Relaxed surfaces of CoSi2 (Fm-3m)

Miller indices refer to the conventional cell with roughly a = 5.3 Å. A slab's termination, or an adsorbate's site, needn't be the most stable one. Unless it was free, the lattice is the bulk crystal's, which may come from another functional.

A (111) slab with N added as an adsorbate (9 Co, 1 N and 18 Si atoms), relaxed in r2SCAN with the first 15 atoms held:
28
Lattice="0 6.5095 0 -5.6374 3.2547 0 0 0 21.6915" pbc="T T F"
Si -1.879 1.085 5.85
Si -3.758 4.34 5.85
Si 0 4.34 5.85
Co 0 0 6.503
Co -1.879 3.255 6.503
Co -3.758 6.509 6.503
Si -3.758 2.17 7.295
Si 0 2.17 7.295
Si -1.879 5.425 7.295
Si 0 0 8.8
Si -1.879 3.255 8.8
Si -3.758 6.509 8.8
Co -3.758 2.17 9.596
Co 0 2.17 9.596
Co -1.879 5.425 9.596
Si -3.733 4.33 10.346
Si -0.005 4.345 10.326
Si -1.882 7.586 10.356
Si -5.595 5.372 11.837
Si -3.831 8.683 11.83
Si -1.931 5.472 11.887
Co -1.88 1.134 12.729
Co -0.016 4.321 12.651
Co -3.817 4.391 12.7
N -0.975 2.817 13.15
Si -0.004 6.441 13.229
Si -3.712 6.552 13.255
Si -2.521 3.078 13.768

A (111) slab with N added as an adsorbate (9 Co, 1 N and 18 Si atoms), relaxed in r2SCAN with the first 15 atoms held:
28
Lattice="0 6.5095 0 -5.6374 3.2547 0 0 0 21.6915" pbc="T T F"
Si -1.879 1.085 5.85
Si -3.758 4.34 5.85
Si 0 4.34 5.85
Co 0 0 6.503
Co -1.879 3.255 6.503
Co -3.758 6.509 6.503
Si -3.758 2.17 7.295
Si 0 2.17 7.295
Si -1.879 5.425 7.295
Si 0 0 8.8
Si -1.879 3.255 8.8
Si -3.758 6.509 8.8
Co -3.758 2.17 9.596
Co 0 2.17 9.596
Co -1.879 5.425 9.596
Si -3.758 4.34 9.774
Si -1.879 1.085 10.403
Si 0 4.34 10.403
Si -0.134 2.247 11.947
Co -3.758 4.34 11.871
Si -1.745 5.502 11.947
Si -3.758 8.524 11.947
Co -1.879 1.085 12.778
Co 0 4.34 12.778
Si -5.345 3.424 13.371
Si -2.172 3.424 13.371
Si -3.758 6.172 13.371
N -3.758 4.34 13.868

A (111) slab (9 Co and 18 Si atoms), relaxed in r2SCAN with the first 15 atoms held:
27
Lattice="0 6.5095 0 -5.6374 3.2547 0 0 0 21.6915" pbc="T T F"
Si -1.879 1.085 5.85
Si -3.758 4.34 5.85
Si 0 4.34 5.85
Co 0 0 6.503
Co -1.879 3.255 6.503
Co -3.758 6.509 6.503
Si -3.758 2.17 7.295
Si 0 2.17 7.295
Si -1.879 5.425 7.295
Si 0 0 8.8
Si -1.879 3.255 8.8
Si -3.758 6.509 8.8
Co -3.758 2.17 9.596
Co 0 2.17 9.596
Co -1.879 5.425 9.596
Si -3.76 4.34 10.367
Si 0 4.34 10.364
Si -1.88 7.594 10.367
Si -3.759 2.17 11.89
Si -0.002 2.168 11.889
Si -1.881 5.424 11.889
Co -3.761 4.339 12.676
Co -0.003 4.339 12.672
Co -1.882 7.593 12.676
Si -1.881 3.253 13.331
Si -3.762 6.509 13.323
Si -0.002 6.508 13.323
